Relaxed point defects in CaSnGeO5 (C2/c)

Each is one defect in a periodic cell, named by the atoms that it adds and removes. Nearby atoms may have rearranged, and its site needn't be the most stable one. Unless it was free, the lattice is the bulk crystal's, which may come from another functional.

One interstitial O atom (Ca10Ge10O51Sn10, charge -2), loosely relaxed in r2SCAN:
81
Lattice="6.288 4.5484 -6.664 7.2892 4.5484 6.6601 10.1829 -4.5484 -0.0029" pbc="T T T"
O 13.51 1.933 -5.924
O 8.954 3.727 -5.069
Ge 12.373 2.946 -5.013
Ca 15.65 1.512 -4.877
O 17.848 1.673 -4.557
O 11.224 1.952 -4.111
O 13.139 4.052 -3.862
O 6.282 3.954 -3.772
Sn 8.252 4.591 -3.421
Sn 11.669 0.064 -3.324
O 6.789 0.528 -2.858
O 19.484 2.633 -2.927
O 10.235 4.84 -2.885
O 13.649 0.552 -2.82
O 8.649 2.648 -2.594
O 15.528 2.672 -2.571
O 12.08 -1.848 -2.534
Ge 10.669 6.294 -1.898
Ge 10.914 -2.881 -1.685
O 17.703 0.789 -1.721
O 4.141 0.856 -1.669
Ge 7.501 1.662 -1.694
Ge 14.357 1.702 -1.68
O 14.406 5.362 -1.691
O 10.975 0.797 -1.638
Ca 10.827 3.074 -1.584
Ca 17.749 3.043 -1.527
Ca 14.134 -1.456 -1.3
O 9.713 -1.893 -0.848
O 6.346 2.658 -0.777
O 13.158 2.7 -0.841
O 11.632 5.157 -0.736
O 1.485 0.474 -0.631
O 8.268 0.541 -0.545
O 20.045 2.57 -0.497
O 18.424 5.129 -0.464
O 15.056 0.635 -0.449
Sn 13.497 4.655 -0.084
Sn 3.408 0.04 -0.007
Sn 10.23 -0.048 -0.006
Sn 20.4 4.546 -0.009
Sn 6.856 4.565 -0.045
O 8.852 4.017 0.387
O 12.124 -0.671 0.492
O 5.376 -0.483 0.479
O 15.49 4.039 0.464
O 22.368 4.123 0.516
O 14.021 6.507 0.717
O 10.649 1.885 0.781
O 17.433 1.957 0.753
O 3.864 1.899 0.869
Ca 12.945 1.612 1.358
O 9.443 -0.776 1.643
Ge 9.497 2.928 1.632
Ge 16.279 2.978 1.645
O 12.795 3.855 1.594
Ca 9.499 6.123 1.621
Ca 16.278 6.083 1.577
Ge 12.861 7.478 1.647
Ca 6.083 1.56 1.699
O 6.322 3.81 1.671
O 19.692 3.842 1.697
Ge 12.897 -1.659 1.896
O 13.866 -0.157 2.182
O 11.678 6.424 2.423
O 8.349 1.925 2.532
O 15.171 2.05 2.64
O 10.162 4.049 2.831
O 17.022 4.135 2.763
Sn 15.538 0.045 3.247
Sn 8.802 0.03 3.311
Sn 12.123 4.595 3.314
O 10.768 0.503 3.812
O 17.475 0.577 3.791
O 5.747 2.673 4.017
O 12.583 2.708 4.105
O 14.73 0.737 4.933
Ca 14.803 3.02 4.949
Ca 8.006 3.06 4.911
Ge 11.446 1.664 4.967
O 10.273 2.675 5.822

One interstitial O atom (Ca10Ge10O51Sn10, charge -1, atomic moments summing to 0.9 μB), loosely relaxed in r2SCAN:
81
Lattice="6.288 4.5484 -6.664 7.2892 4.5484 6.6601 10.1829 -4.5484 -0.0029" pbc="T T T"
O 13.512 1.939 -5.921
O 8.988 3.736 -5.053
Ge 12.368 2.949 -5.015
Ca 15.619 1.505 -4.848
O 17.839 1.658 -4.525
O 11.22 1.952 -4.114
O 13.122 4.063 -3.865
O 6.26 3.928 -3.759
Sn 8.215 4.539 -3.412
Sn 11.664 0.061 -3.326
O 19.508 2.713 -3.003
O 6.796 0.526 -2.856
O 13.65 0.56 -2.836
O 10.176 4.935 -2.843
O 8.662 2.648 -2.581
O 15.51 2.675 -2.562
O 12.097 -1.844 -2.538
Ge 10.763 6.283 -1.816
Ge 10.935 -2.873 -1.681
O 4.151 0.836 -1.68
O 17.701 0.82 -1.735
Ge 7.505 1.656 -1.693
Ge 14.341 1.697 -1.672
O 14.394 5.361 -1.698
O 10.963 0.803 -1.646
Ca 10.839 3.077 -1.599
Ca 17.692 3.071 -1.501
Ca 14.201 -1.47 -1.421
O 9.726 -1.884 -0.858
O 6.358 2.671 -0.786
O 13.15 2.693 -0.822
O 11.654 5.139 -0.689
O 1.491 0.486 -0.612
O 8.254 0.544 -0.527
O 20.02 2.584 -0.536
O 18.432 5.133 -0.474
O 15.041 0.621 -0.443
Sn 6.851 4.577 -0.052
Sn 13.538 4.636 -0.075
Sn 3.416 0.032 -0.018
Sn 10.213 -0.033 -0.015
Sn 20.401 4.559 -0.001
O 8.829 4.026 0.4
O 15.525 4.028 0.441
O 12.137 -0.628 0.475
O 5.378 -0.482 0.47
O 22.364 4.111 0.517
O 14.038 6.502 0.719
O 3.862 1.918 0.825
O 10.649 1.894 0.772
O 17.438 1.95 0.75
Ca 12.933 1.612 1.412
O 9.465 -0.781 1.645
Ge 9.494 2.928 1.629
Ge 16.28 2.965 1.642
O 6.229 3.821 1.648
O 12.833 3.844 1.6
Ca 9.492 6.12 1.63
Ca 16.302 6.078 1.557
Ge 12.859 7.459 1.637
Ca 6.096 1.564 1.66
O 19.68 3.839 1.689
Ge 12.839 -1.693 1.782
O 13.751 -0.214 2.412
O 11.675 6.413 2.421
O 8.336 1.928 2.52
O 15.151 2.007 2.591
O 10.17 4.04 2.828
O 17.009 4.113 2.774
Sn 8.791 0.031 3.303
Sn 15.587 0.061 3.276
Sn 12.132 4.584 3.303
O 10.757 0.501 3.816
O 17.515 0.582 3.777
O 5.766 2.685 4.042
O 12.591 2.689 4.079
O 14.757 0.742 4.945
Ca 8.041 3.058 4.921
Ge 11.449 1.665 4.956
Ca 14.802 3.026 4.961
O 10.281 2.672 5.824

One interstitial Ca atom (Ca11Ge10O50Sn10, charge +2), loosely relaxed in r2SCAN:
81
Lattice="6.288 4.5484 -6.664 7.2892 4.5484 6.6601 10.1829 -4.5484 -0.0029" pbc="T T T"
O 13.59 1.988 -5.98
Ca 9.119 1.647 -5.085
Ca 15.776 1.577 -5.08
Ge 12.431 2.962 -5.082
O 9.299 4.061 -4.886
O 17.978 1.944 -4.166
O 11.296 1.998 -4.147
O 6.297 4.104 -3.962
O 13.104 4.237 -4.01
Sn 11.652 0.08 -3.34
Sn 8.154 4.613 -3.317
Sn 15.077 4.569 -3.293
O 6.858 0.469 -2.992
O 13.6 0.523 -2.79
O 8.702 2.674 -2.772
O 12.028 -1.897 -2.613
O 15.43 2.654 -2.595
O 10.047 5.055 -2.429
Ge 7.546 1.67 -1.932
Ge 10.891 -2.915 -1.714
Ca 14.291 -1.494 -1.715
O 4.163 0.804 -1.738
O 10.872 0.847 -1.71
O 17.57 0.814 -1.663
O 14.226 5.326 -1.679
Ge 14.291 1.674 -1.648
Ca 10.773 3.055 -1.374
Ca 17.54 3.075 -1.419
Ge 10.851 6.262 -1.369
O 6.394 2.67 -1.006
O 9.743 -1.9 -0.82
O 13.109 2.701 -0.82
O 8.28 0.593 -0.691
O 19.802 2.714 -0.647
O 1.422 0.537 -0.506
O 14.984 0.597 -0.4
O 18.407 5.217 -0.371
O 11.626 5.179 -0.229
Sn 10.205 0.003 -0.065
Sn 3.384 0.057 -0.11
Sn 16.939 -0.019 0.012
Sn 13.645 4.555 0.025
Sn 20.373 4.622 -0.014
O 22.343 3.958 0.348
O 12.133 -0.489 0.377
O 8.69 3.734 0.378
O 15.623 3.916 0.356
O 5.409 -0.358 0.494
O 3.791 1.983 0.651
O 10.7 1.89 0.807
O 14.122 6.469 0.799
Ca 7.049 1.485 0.925
O 17.46 1.822 0.871
Ca 12.985 1.499 1.537
Ge 12.798 -1.595 1.565
O 9.391 -0.673 1.603
O 6.101 3.538 1.641
Ge 12.879 7.463 1.592
Ge 9.589 2.939 1.698
Ge 16.292 2.911 1.663
O 12.936 3.727 1.654
O 19.746 3.877 1.698
Ca 9.491 6.189 1.748
Ca 4.871 1.028 2.461
O 15.159 1.885 2.558
O 11.762 6.507 2.564
O 13.614 -0.529 2.709
O 8.472 1.97 2.676
O 16.987 4.111 2.758
O 10.223 4.174 2.751
Sn 15.543 -0.073 3.274
Sn 12.179 4.573 3.264
O 17.474 0.46 3.813
O 10.718 0.472 3.935
O 12.559 2.678 4.099
O 5.643 2.561 4.16
Ca 14.852 2.979 4.825
O 14.753 0.725 4.915
Ge 11.43 1.681 5.012
Ca 7.941 3.021 5.044
O 10.241 2.688 5.892

One interstitial Ge atom (Ca10Ge11O50Sn10, charge +4), loosely relaxed in r2SCAN:
81
Lattice="6.288 4.5484 -6.664 7.2892 4.5484 6.6601 10.1829 -4.5484 -0.0029" pbc="T T T"
O 13.443 1.767 -5.786
Ca 8.98 1.821 -5.045
O 9.057 3.944 -5.033
Ca 15.716 1.45 -4.896
Ge 12.34 2.891 -4.927
O 18.009 1.854 -4.277
O 11.159 1.893 -4.085
O 6.308 3.921 -3.801
O 13.049 4.047 -3.804
Sn 8.255 4.548 -3.35
Sn 11.676 0.076 -3.222
O 7.062 0.254 -2.915
O 13.62 0.58 -2.914
O 10.196 5.082 -2.797
O 8.703 2.591 -2.695
O 12.072 -1.846 -2.605
O 15.529 2.667 -2.574
Ca 17.957 2.998 -2.235
Ge 10.896 -2.866 -1.716
Ca 14.402 -1.513 -1.741
O 4.336 0.761 -1.694
O 10.765 0.8 -1.674
O 17.688 0.818 -1.737
Ge 7.632 1.615 -1.701
Ge 14.359 1.672 -1.688
O 14.533 5.369 -1.681
Ge 10.942 6.21 -1.67
Ca 10.884 3.062 -1.627
Ca 7.298 -1.577 -1.159
O 6.43 2.63 -0.899
O 13.18 2.709 -0.855
O 9.709 -1.896 -0.839
O 19.928 2.613 -0.753
O 1.534 0.527 -0.656
O 15.026 0.49 -0.573
O 18.102 4.81 -0.46
O 11.659 5.086 -0.472
O 8.211 0.569 -0.414
Sn 13.589 4.597 -0.157
Sn 3.465 0.043 -0.078
Sn 16.972 0.053 -0.061
Sn 10.194 -0.042 0.008
Sn 20.428 4.441 0.006
O 5.425 -0.642 0.418
O 8.757 4.014 0.44
O 12.159 -0.51 0.461
O 3.929 1.942 0.629
O 22.287 3.981 0.595
O 17.499 1.921 0.737
O 15.568 4.068 0.651
O 10.66 1.889 0.755
O 14.054 6.38 0.808
Ge 17.44 3.637 0.907
Ge 12.921 -1.69 1.537
Ca 6.157 1.549 1.479
O 9.416 -0.845 1.622
Ge 9.438 2.85 1.583
O 6.061 3.831 1.623
O 19.232 3.804 1.56
O 13.24 3.756 1.734
Ca 9.418 5.957 1.737
Ge 12.885 7.371 1.677
Ca 12.716 1.377 1.837
Ge 15.051 3.632 2.38
O 8.287 1.889 2.507
O 11.707 6.329 2.501
O 16.907 4.114 2.624
O 14.92 1.935 2.675
O 13.562 -0.653 2.849
O 10.205 3.923 2.8
Sn 8.733 -0.018 3.266
Sn 15.53 0.036 3.319
Sn 12.103 4.446 3.298
O 10.755 0.564 3.641
O 17.477 0.585 3.748
O 12.526 2.583 4.189
O 5.817 2.712 4.18
Ca 8.092 3.095 4.792
O 14.664 0.747 4.999
Ge 11.269 1.59 4.971
O 10.247 2.636 5.932

One interstitial Ge atom (Ca10Ge11O50Sn10, charge +2), loosely relaxed in r2SCAN:
81
Lattice="6.288 4.5484 -6.664 7.2892 4.5484 6.6601 10.1829 -4.5484 -0.0029" pbc="T T T"
O 13.518 1.916 -5.904
Ca 15.761 1.55 -5.073
Ge 12.364 2.908 -5.006
O 8.934 3.776 -5.023
O 11.184 1.907 -4.14
O 17.915 1.857 -4.11
O 13.081 3.96 -3.767
O 6.268 3.905 -3.727
Sn 11.642 0.011 -3.364
Sn 8.265 4.528 -3.354
O 13.641 0.576 -3.067
O 10.247 5.149 -2.957
O 6.83 0.603 -2.899
O 12.123 -1.903 -2.579
O 15.577 2.692 -2.648
O 8.748 2.68 -2.497
Ca 14.5 -1.534 -2.047
Ge 14.308 1.733 -1.936
Ca 11.016 3.042 -1.816
Ge 10.972 -2.907 -1.68
O 4.163 0.81 -1.668
O 17.855 0.807 -1.678
Ge 7.574 1.642 -1.675
Ge 10.931 6.186 -1.69
Ca 7.558 -1.509 -1.649
O 11.062 0.776 -1.649
Ca 17.726 3.051 -1.623
O 14.377 5.289 -1.64
O 15.173 0.491 -0.873
O 13.207 2.633 -0.92
O 9.805 -1.915 -0.791
O 19.98 2.658 -0.809
O 6.446 2.639 -0.712
O 8.283 0.475 -0.566
O 11.661 5.022 -0.575
O 1.469 0.526 -0.495
O 18.4 5.038 -0.446
Sn 6.974 4.519 -0.072
Sn 3.425 0.042 0.005
Sn 10.219 0.007 -0.045
Sn 13.587 4.474 0.007
Sn 20.382 4.53 0.04
O 5.371 -0.459 0.545
O 15.541 3.976 0.517
O 22.366 4.028 0.497
O 12.169 -0.512 0.601
O 8.776 4.1 0.645
Ge 14.352 0.607 0.808
O 3.835 1.915 0.836
O 10.564 1.908 0.758
O 17.388 1.878 0.776
O 14.016 6.406 0.75
O 15.844 -0.484 1.455
O 9.504 -0.719 1.647
Ge 12.886 7.423 1.643
Ge 12.823 -1.711 1.743
Ge 9.452 2.879 1.718
Ge 16.293 2.92 1.715
O 12.845 3.673 1.679
O 19.621 3.725 1.654
Ca 16.233 6.071 1.658
Ca 5.964 1.515 1.765
Ca 9.435 6.051 1.816
Ca 12.274 1.515 2.251
O 8.205 1.916 2.515
O 11.693 6.405 2.486
O 15.185 1.923 2.699
O 13.572 -0.577 2.922
O 10.231 3.882 2.946
O 16.98 4.054 2.874
Sn 8.743 0.039 3.305
Sn 12.182 4.545 3.339
Sn 15.582 0.002 3.466
O 17.557 0.498 3.783
O 10.722 0.662 3.815
O 5.836 2.642 4.066
O 12.599 2.693 4.277
O 14.808 0.789 5.062
Ge 11.407 1.676 5.127
Ca 8.046 2.991 5.099
O 10.246 2.657 5.988

One interstitial Ge atom (Ca10Ge11O50Sn10, charge +3, atomic moments summing to 0.8 μB), loosely relaxed in r2SCAN:
81
Lattice="6.288 4.5484 -6.664 7.2892 4.5484 6.6601 10.1829 -4.5484 -0.0029" pbc="T T T"
O 13.452 1.793 -5.791
Ca 8.963 1.771 -5.019
O 9.037 3.91 -5.026
Ca 15.706 1.454 -4.892
Ge 12.335 2.898 -4.928
O 17.994 1.843 -4.272
O 11.16 1.907 -4.075
O 6.299 3.927 -3.797
O 13.057 4.059 -3.817
Sn 8.25 4.542 -3.343
Sn 11.672 0.058 -3.246
O 6.964 0.329 -2.873
O 13.622 0.578 -2.927
O 10.198 5.075 -2.807
O 8.696 2.602 -2.665
O 12.081 -1.858 -2.586
O 15.528 2.668 -2.578
Ca 17.958 3.012 -2.23
Ge 10.892 -2.872 -1.711
Ca 14.389 -1.508 -1.736
O 4.264 0.771 -1.692
O 10.807 0.795 -1.669
O 17.69 0.825 -1.731
Ge 7.591 1.635 -1.687
Ge 14.354 1.671 -1.696
O 14.509 5.362 -1.681
Ge 10.948 6.203 -1.68
Ca 10.873 3.054 -1.62
Ca 7.302 -1.534 -1.15
O 6.407 2.655 -0.865
O 13.166 2.706 -0.879
O 9.706 -1.882 -0.85
O 19.941 2.624 -0.782
O 1.502 0.533 -0.612
O 15.025 0.493 -0.581
O 18.218 4.865 -0.504
O 11.661 5.083 -0.479
O 8.218 0.595 -0.407
Sn 3.442 0.031 -0.065
Sn 13.594 4.58 -0.137
Sn 10.194 -0.036 0.002
Sn 16.973 0.064 -0.046
Sn 20.428 4.468 -0.028
O 5.418 -0.633 0.417
O 8.771 4.003 0.428
O 12.16 -0.523 0.467
O 22.294 4.001 0.575
O 3.922 1.922 0.657
O 15.559 4.051 0.662
O 10.661 1.886 0.76
O 17.523 1.871 0.797
O 14.043 6.4 0.789
Ge 17.458 3.611 0.889
Ca 6.159 1.545 1.487
O 19.293 3.79 1.547
Ge 12.913 -1.701 1.551
O 9.426 -0.838 1.624
Ge 9.444 2.855 1.589
O 6.062 3.803 1.621
O 13.196 3.744 1.733
Ca 9.439 5.958 1.734
Ge 12.878 7.386 1.666
Ca 12.704 1.371 1.84
Ge 15.042 3.575 2.404
O 14.92 1.828 2.502
O 8.29 1.89 2.507
O 11.696 6.356 2.498
O 16.951 4.09 2.618
O 10.202 3.929 2.808
O 13.543 -0.683 2.879
Sn 8.74 -0.01 3.271
Sn 15.535 0.03 3.303
Sn 12.107 4.475 3.307
O 10.753 0.584 3.642
O 17.49 0.566 3.757
O 12.554 2.608 4.174
O 5.823 2.702 4.166
Ca 8.088 3.084 4.821
O 14.72 0.787 4.983
Ge 11.313 1.607 4.967
O 10.251 2.633 5.92

One interstitial Sn atom (Ca10Ge10O50Sn11, charge +4), loosely relaxed in r2SCAN:
81
Lattice="6.288 4.5484 -6.664 7.2892 4.5484 6.6601 10.1829 -4.5484 -0.0029" pbc="T T T"
O 13.613 1.83 -5.864
Ca 15.855 1.385 -5.252
Ge 12.361 2.794 -5.074
O 8.964 3.782 -5.04
O 11.187 1.878 -4.143
O 17.879 1.924 -4.134
O 6.27 3.942 -3.88
O 13.117 3.95 -3.939
Sn 11.624 -0.012 -3.375
Sn 8.252 4.603 -3.369
Sn 14.988 4.443 -3.342
O 13.595 0.585 -2.97
O 6.805 0.506 -2.765
O 10.169 5.074 -2.824
O 12.159 -1.844 -2.511
O 8.685 2.69 -2.527
O 15.469 2.633 -2.446
Ca 4.414 3.072 -2.349
Ca 10.937 3.095 -1.754
Ge 10.981 -2.863 -1.678
O 11.018 0.824 -1.692
O 17.59 0.787 -1.698
O 4.11 0.863 -1.716
Ge 14.214 1.628 -1.712
Ge 7.539 1.668 -1.673
O 14.466 5.308 -1.692
Ge 10.902 6.22 -1.703
Ca 7.399 -1.481 -1.504
Ca 17.485 3.006 -1.112
O 9.791 -1.862 -0.777
O 6.342 2.645 -0.772
O 19.889 2.645 -0.826
O 13.152 2.625 -0.728
O 11.716 5.098 -0.595
O 14.853 0.317 -0.545
O 1.441 0.524 -0.509
O 8.209 0.586 -0.391
O 18.422 5.124 -0.408
Sn 3.417 -0.023 -0.065
Sn 10.162 0.072 -0.122
Sn 13.651 4.57 -0.061
Sn 6.878 4.49 -0.018
Sn 20.397 4.483 0.008
O 5.422 -0.706 0.312
O 22.38 3.952 0.342
O 15.622 3.908 0.438
O 8.735 3.974 0.551
O 12.104 -0.42 0.683
O 14.153 6.456 0.653
O 10.655 1.879 0.786
Sn 14.072 -0.993 0.86
O 4.03 1.66 0.905
O 17.376 1.785 0.883
Ca 6.253 1.347 1.487
Ge 12.945 7.394 1.507
O 19.632 3.709 1.647
O 5.8 3.78 1.598
Ca 16.312 6.074 1.597
Ca 12.856 1.817 1.657
Ge 9.501 2.856 1.689
Ge 16.235 2.869 1.746
O 12.968 3.938 1.66
Ca 9.465 6.008 1.705
O 9.832 -0.773 1.76
Ge 11.64 -0.892 2.436
O 11.743 6.403 2.368
O 8.358 1.802 2.536
O 15.045 1.825 2.511
O 13.467 -0.43 2.733
O 10.207 3.977 2.849
O 16.947 3.996 2.893
Sn 12.147 4.563 3.329
Sn 15.587 0.062 3.457
O 10.933 0.265 3.779
O 17.529 0.602 3.765
O 12.584 2.597 3.976
O 5.782 2.704 4.091
O 14.708 0.822 5.013
Ge 11.527 1.618 4.982
Ca 8.066 3.027 4.958
O 10.29 2.62 5.732

One interstitial Sn atom (Ca10Ge10O50Sn11, charge +2), loosely relaxed in r2SCAN:
81
Lattice="6.288 4.5484 -6.664 7.2892 4.5484 6.6601 10.1829 -4.5484 -0.0029" pbc="T T T"
O 13.661 1.9 -5.954
Ca 9.122 1.62 -5.118
Ca 15.855 1.583 -5.146
Ge 12.458 2.825 -5.075
O 9.269 4.008 -4.908
O 11.254 1.914 -4.158
O 18.021 1.957 -4.144
O 6.302 4.143 -4
O 13.089 3.917 -3.813
Sn 11.634 0.056 -3.336
Sn 15.035 4.546 -3.296
Sn 8.164 4.611 -3.343
O 6.862 0.469 -2.92
O 13.575 0.512 -2.779
O 8.696 2.681 -2.771
O 12.016 -1.914 -2.629
O 15.465 2.655 -2.574
O 10.04 5.017 -2.42
Ge 7.55 1.699 -1.899
Ge 10.88 -2.907 -1.699
Ca 14.235 -1.483 -1.655
O 4.158 0.814 -1.725
O 10.861 0.821 -1.694
O 17.624 0.867 -1.695
Ge 14.267 1.706 -1.692
O 14.173 5.33 -1.695
Ca 17.586 3.125 -1.497
Ca 10.818 3.026 -1.426
Ge 10.862 6.263 -1.428
O 6.388 2.763 -1.024
O 9.723 -1.878 -0.829
O 13.103 2.706 -0.809
O 19.813 2.711 -0.69
O 8.273 0.705 -0.588
O 1.427 0.585 -0.462
O 14.956 0.655 -0.416
O 18.409 5.222 -0.391
O 11.61 5.197 -0.243
Sn 3.395 0.019 -0.117
Sn 10.218 0.003 -0.035
Sn 16.91 0.145 -0.046
Sn 13.629 4.571 0.024
Sn 20.379 4.594 -0.024
O 12.16 -0.573 0.334
O 22.355 3.888 0.283
O 5.354 -0.649 0.429
O 8.55 3.509 0.423
O 15.608 3.957 0.369
O 3.865 1.924 0.721
O 10.765 1.886 0.809
O 17.492 1.915 0.843
O 14.127 6.464 0.815
Sn 7.022 1.84 0.987
Ca 13.047 1.511 1.461
Ge 12.861 -1.615 1.575
O 9.411 -0.683 1.62
O 6.125 3.784 1.602
Ge 12.885 7.468 1.59
Ge 9.668 2.918 1.718
Ge 16.283 2.945 1.664
O 12.942 3.747 1.663
O 19.766 3.88 1.699
Ca 9.525 6.232 1.742
Ca 4.936 0.712 2.434
O 15.161 1.921 2.567
O 11.781 6.531 2.592
O 13.604 -0.461 2.68
O 8.555 1.998 2.747
O 10.249 4.236 2.68
O 16.98 4.122 2.77
Sn 15.519 -0.035 3.292
Sn 12.196 4.592 3.279
O 17.454 0.446 3.866
O 10.685 0.478 3.933
O 5.619 2.551 4.062
O 12.531 2.69 4.088
O 14.73 0.75 4.921
Ca 14.784 3.004 4.922
Ge 11.407 1.688 5
Ca 7.893 3.024 5.092
O 10.184 2.686 5.842

One interstitial Sn atom (Ca10Ge10O50Sn11, charge +3, atomic moments summing to 0.8 μB), loosely relaxed in r2SCAN:
81
Lattice="6.288 4.5484 -6.664 7.2892 4.5484 6.6601 10.1829 -4.5484 -0.0029" pbc="T T T"
O 13.643 1.813 -5.868
Ca 15.88 1.397 -5.269
Ge 12.388 2.785 -5.088
O 8.889 3.736 -5.047
O 11.207 1.887 -4.145
O 17.859 1.935 -4.115
O 13.129 3.975 -3.985
O 6.256 3.965 -3.861
Sn 11.635 -0.001 -3.367
Sn 8.259 4.606 -3.37
Sn 14.985 4.477 -3.335
O 13.591 0.603 -2.917
O 6.814 0.491 -2.776
O 10.162 5.026 -2.773
O 12.123 -1.873 -2.574
O 8.684 2.676 -2.539
O 15.487 2.687 -2.47
Ca 14.578 -1.446 -2.323
Ge 10.958 -2.873 -1.699
O 10.97 0.816 -1.698
O 17.649 0.792 -1.685
O 4.139 0.865 -1.673
Ge 7.532 1.668 -1.685
Ge 14.263 1.676 -1.702
Ca 10.917 3.081 -1.705
O 14.42 5.324 -1.686
Ge 10.894 6.208 -1.695
Ca 7.412 -1.514 -1.549
Ca 17.486 3.001 -1.127
O 9.774 -1.86 -0.799
O 19.885 2.638 -0.809
O 6.336 2.661 -0.804
O 13.136 2.667 -0.771
O 15.001 0.542 -0.505
O 1.456 0.555 -0.506
O 11.69 5.115 -0.546
O 8.183 0.594 -0.382
O 18.419 5.119 -0.402
Sn 10.141 0.076 -0.103
Sn 3.436 -0.039 -0.028
Sn 6.847 4.522 -0.015
Sn 20.409 4.483 -0.003
Sn 13.629 4.578 -0.043
O 5.439 -0.795 0.246
O 22.398 3.945 0.34
O 15.605 3.905 0.438
O 8.712 3.989 0.559
Sn 14.033 -1.2 0.702
O 12.016 -0.375 0.703
O 14.148 6.446 0.687
O 10.647 1.921 0.768
O 17.407 1.813 0.902
O 4.067 1.458 1.18
Ca 6.327 1.352 1.416
Ge 12.948 7.404 1.532
Ca 12.927 1.768 1.567
O 5.794 3.741 1.567
Ca 16.319 6.056 1.603
Ge 9.509 2.893 1.694
Ge 16.244 2.877 1.746
O 19.679 3.737 1.66
O 12.936 3.911 1.664
Ca 9.49 6.034 1.671
O 9.789 -0.768 1.77
Ge 11.647 -0.877 2.427
O 11.754 6.411 2.4
O 13.494 -0.482 2.632
O 8.379 1.836 2.559
O 15.064 1.863 2.56
O 10.199 4.025 2.854
O 16.96 4.028 2.866
Sn 12.144 4.56 3.346
Sn 15.531 0.014 3.391
O 10.94 0.273 3.784
O 17.479 0.561 3.792
O 12.581 2.587 3.959
O 5.771 2.691 4.112
O 14.676 0.784 4.973
Ge 11.535 1.622 4.987
Ca 8.035 3.045 4.981
O 10.283 2.621 5.723

O in place of one Ca atom (Ca9Ge10O51Sn10, charge -2), loosely relaxed in r2SCAN:
80
Lattice="6.288 4.5484 -6.664 7.2892 4.5484 6.6601 10.1829 -4.5484 -0.0029" pbc="T T T"
O 13.41 1.964 -6.154
Ge 12.364 2.888 -5.095
Ca 8.961 1.528 -5.003
O 8.892 3.78 -5.004
O 11.218 1.842 -4.263
O 13.156 3.962 -3.936
O 6.302 3.878 -3.691
O 18.88 1.872 -3.588
Sn 11.656 -0.003 -3.391
Sn 8.244 4.481 -3.283
Sn 14.988 4.55 -3.283
O 6.767 0.47 -2.79
O 12.04 -1.945 -2.651
O 13.567 0.498 -2.748
O 10.287 4.73 -2.651
O 8.65 2.571 -2.508
O 15.439 2.807 -2.318
Ca 17.756 3.021 -1.93
O 10.873 0.813 -1.769
O 17.626 0.747 -1.658
O 4.054 0.777 -1.679
Ge 14.285 1.674 -1.655
O 14.147 5.386 -1.68
Ge 10.825 6.11 -1.691
Ge 7.465 1.599 -1.626
Ca 14.165 -1.509 -1.505
Ca 10.768 2.992 -1.348
O 9.696 -1.822 -1.057
O 19.874 2.607 -0.819
O 13.081 2.67 -0.781
O 6.303 2.599 -0.738
O 18.395 4.981 -0.579
O 1.409 0.543 -0.54
O 8.23 0.478 -0.459
O 14.979 0.611 -0.401
O 11.578 5.175 -0.354
Sn 10.208 -0.075 -0.137
Sn 3.333 0.03 0.005
Sn 6.779 4.53 0.001
Sn 20.413 4.534 -0.044
Sn 13.546 4.58 0.029
O 12.178 -0.553 0.223
O 22.34 3.755 0.28
O 8.771 3.908 0.408
O 15.499 4.024 0.492
O 5.279 -0.438 0.552
O 3.688 1.963 0.709
O 10.616 1.815 0.783
O 17.458 1.835 0.856
O 14.035 6.427 0.862
Ca 12.956 1.53 1.389
Ca 9.595 6.05 1.477
Ge 12.655 -1.598 1.645
Ge 16.278 2.903 1.624
O 19.768 3.772 1.646
O 9.648 -0.844 1.684
Ca 5.954 1.503 1.721
Ge 9.44 2.83 1.663
O 6.092 3.737 1.651
O 12.832 3.751 1.68
Ge 12.846 7.486 1.701
O 10.79 -1.693 2.219
O 8.245 1.785 2.423
O 15.111 1.941 2.544
O 11.684 6.42 2.529
O 13.517 -0.308 2.567
O 17.009 4.061 2.735
O 10.151 4.001 2.773
Sn 15.444 -0.021 3.24
Sn 12.096 4.542 3.339
O 10.596 0.638 3.803
O 17.398 0.403 3.868
O 5.619 2.562 3.982
O 12.524 2.689 4.203
O 14.744 0.707 4.909
Ge 18.16 1.613 4.909
Ge 11.364 1.648 5.032
Ca 14.759 2.965 4.966
Ca 7.702 3.081 5.314
O 10.209 2.623 5.963
